Monoclinic MgCd2AsClI2 from first principles

MgCd2AsClI2 was derived from Zn3AsClI2 (Pm; itself a constructed crystal) by replacing 33.3% of the Zn by Mg in an ordered pattern, then replacing Zn by Cd.

Structure relaxed by r2SCAN in our DFT code. Also run on that structure: the hybrid DD-r2SCANH+SOC (our DFT code). Relaxed separately: the hybrid HSE06 (our DFT code) and PBEsol (our DFT code).

Computing times, on virtual CPUs of a shared AMD EPYC server
Method | k-points | One run
r2SCAN (our DFT code) | 4×7×4 | 2.1 min on 1 CPU
PBEsol (our DFT code) | 4×7×4 | 79 s on 1 CPU
r2SCAN+D3(BJ) (our DFT code) | 4×7×4 | 98 s on 1 CPU
DD-r2SCANH+SOC (our DFT code) | 2×4×2 | 5.3 min on 4 CPUs
HSE06 (our DFT code) | 3×4×3 | 83 s on 2 CPUs
One run is the wall time to compute the 7-atom cell from scratch, at fixed geometry with those k-points, plus any analysis of its bands, orbitals and charges, which differs between methods. One run of DD-r2SCANH+SOC (our DFT code) leaves out the run for its permittivity. Semilocal runs correct the energies, forces and stresses of HSE06 (our DFT code) for a coarse k-mesh, and a single run's time leaves them out.

The formation energy's elemental references include the I2 molecule. DD-r2SCANH is a dielectric-dependent global hybrid on r2SCAN, whose share of exact exchange is 1/ε∞. By the cell's electronic permittivity in r2SCAN, 1/ε∞ is 21.6%. The HSE06 k-mesh is coarse, which can put its gap about 0.05 eV off.

Property | r2SCAN | HSE06 | PBEsol | DD-r2SCANH+SOC
Band gap (eV) | 1.48 | 1.84 | 1.00 | 2.57
Formation energy (eV/atom) | −0.921 | −0.869 | −0.759 | n/a
Volume per atom (Å³) | 34.81 | 35.46 | 33.76 | n/a
Mean static permittivity | 8.0 | n/a | n/a | n/a
Bulk modulus (GPa) | n/a | 18 | 19 | n/a
Harmonic-mean electron mass (m_e) | 0.237 | 0.237 | 0.195 | n/a
Mean electronic permittivity | 4.62 | n/a | n/a | n/a
Shear modulus (GPa) | n/a | 7 | 7 | n/a

In r2SCAN the gap is direct; the valence edge is mainly As p. Local-orbital vdW-DF-C09 in the program SIESTA has no result, as its relaxation didn't settle in 14 steps.

At 0 K, r2SCAN finds no imaginary vibration at the zone centre.

The crystal is monoclinic, Pm (No. 6), with a = 7.416 Å, b = 4.410 Å, c = 7.452 Å, β = 91.4°. Its sites are Cl 1b (0.183, 1/2, 0.091); Mg 1a (0.031, 0, 0.017); Cd 1a (0.708, 0, 0.471), 1b (0.568, 1/2, 0.030); As 1a (0.708, 0, 0.129); I 1a (0.051, 0, 0.648), 1b (0.511, 1/2, 0.630). Mg has 1 As at 2.56, 2 Cl at 2.53 and 1 I at 2.75 Å.